Relaxed structures: Cd0.125Zn0.875O/ZnO on GaN(10−10)

Each layer is strained to the substrate's lattice, and an alloy is one quasirandom cell.

A superlattice of the two layers (Cd4O64Zn60), relaxed in r2SCAN:
128
Lattice="10.362 0 0 0 6.364 0 0 0 23.0124" pbc="T T T"
O 0.594 1.733 0.851
Zn 3.917 1.653 0.909
O 0.594 4.631 0.851
Zn 3.917 4.711 0.909
O 5.892 1.604 0.977
Zn 9.004 1.626 0.971
Zn 9.004 4.737 0.971
O 5.892 4.759 0.977
O 3.378 0 1.756
Zn 6.518 0 1.935
Cd 1.211 0 1.966
O 8.511 0 1.983
Zn 1.286 3.182 1.958
O 3.274 3.182 1.994
Zn 6.45 3.182 2.016
O 8.416 3.182 2.027
O 0.687 3.181 3.835
Cd 3.917 6.363 3.828
Zn 3.841 3.181 3.889
O 5.822 3.181 3.885
Zn 9.077 3.181 3.877
O 6.099 6.363 3.857
Zn 8.988 6.363 3.911
O 0.603 6.363 4.02
Zn 1.231 1.615 4.916
Zn 6.503 1.622 4.886
O 8.465 1.619 4.905
Zn 1.231 4.748 4.916
Zn 6.503 4.741 4.886
O 8.465 4.743 4.905
O 3.195 1.683 4.967
O 3.195 4.679 4.967
O 0.599 1.486 6.742
O 0.599 4.878 6.742
Zn 3.918 1.566 6.769
O 5.898 1.584 6.761
Zn 9.01 1.566 6.793
Zn 3.918 4.798 6.769
O 5.898 4.779 6.761
Zn 9.01 4.798 6.793
O 3.411 3.182 7.701
Zn 1.301 0 7.789
O 3.288 0 7.81
Zn 6.444 -0.001 7.804
O 8.407 0 7.824
Zn 6.51 3.181 7.753
O 8.502 3.182 7.813
Cd 1.244 3.182 7.901
O 0.672 0 9.663
O 5.826 0 9.676
Zn 9.062 0 9.672
O 6.119 3.182 9.676
Zn 8.977 3.182 9.735
Zn 3.844 6.363 9.705
Cd 3.944 3.181 9.779
O 0.589 3.182 9.949
Zn 6.506 1.548 10.699
O 8.469 1.554 10.721
Zn 6.505 4.816 10.699
O 8.468 4.81 10.721
Zn 1.22 1.535 10.778
O 3.178 1.461 10.818
Zn 1.22 4.828 10.778
O 3.178 4.901 10.817
O 5.839 1.587 12.549
O 5.839 4.778 12.549
O 0.642 1.572 12.647
Zn 3.863 1.565 12.638
Zn 9.039 1.584 12.601
O 0.642 4.794 12.647
Zn 3.862 4.8 12.637
Zn 9.039 4.782 12.601
Zn 6.446 3.182 13.539
Zn 1.28 0.001 13.62
O 3.249 0 13.64
Zn 6.445 0 13.561
O 8.411 0.001 13.584
Zn 1.275 3.183 13.567
O 3.253 3.183 13.575
O 8.417 3.183 13.564
O 5.842 0 15.429
Zn 9.036 0.001 15.445
O 0.654 3.182 15.433
Zn 3.861 3.183 15.441
O 5.836 3.182 15.41
Zn 9.043 3.183 15.43
O 0.642 0.001 15.466
Zn 3.872 0 15.488
Zn 1.271 1.596 16.41
O 3.245 1.6 16.429
Zn 6.455 1.598 16.402
O 8.425 1.597 16.418
Zn 1.27 4.769 16.41
O 3.245 4.765 16.429
Zn 6.455 4.767 16.402
O 8.425 4.768 16.418
O 0.648 1.583 18.267
Zn 3.869 1.584 18.287
O 5.842 1.589 18.271
Zn 9.039 1.59 18.286
O 0.648 4.783 18.267
Zn 3.869 4.781 18.287
O 5.841 4.777 18.271
Zn 9.039 4.775 18.286
Zn 1.273 3.183 19.207
O 3.246 3.183 19.234
Zn 6.456 3.183 19.249
Zn 1.269 0.001 19.25
O 3.245 0.001 19.266
Zn 6.455 0.001 19.261
O 8.427 0 19.271
O 8.423 3.183 19.259
O 0.661 0 21.115
Zn 3.857 0 21.132
O 5.832 0 21.129
O 0.647 3.182 21.051
Zn 3.867 3.182 21.083
O 5.838 3.182 21.115
Zn 9.045 3.181 21.126
Zn 9.05 6.363 21.139
Zn 1.275 1.617 22.051
O 3.252 1.611 22.081
Zn 6.455 1.595 22.097
O 8.419 1.593 22.107
Zn 1.275 4.747 22.051
O 3.252 4.753 22.081
Zn 6.454 4.768 22.098
O 8.419 4.77 22.108
